Relaxed crystal structures

KMnC4Sb (Immm), relaxed in r2SCAN:
{"group": "Immm", "cell": {"a": 4.882, "b": 4.286, "c": 24.518}, "sites": [["K", "4i", 0, 0, 0.1221], ["Sb", "4i", 0, 0, 0.3154], ["Mn", "4j", 0.5, 0, 0.2545], ["C", "4g", 0, 0.3338, 0], ["C", "4h", 0, 0.1663, 0.5], ["C", "8n", 0.2506, 0.1666, 0]]}
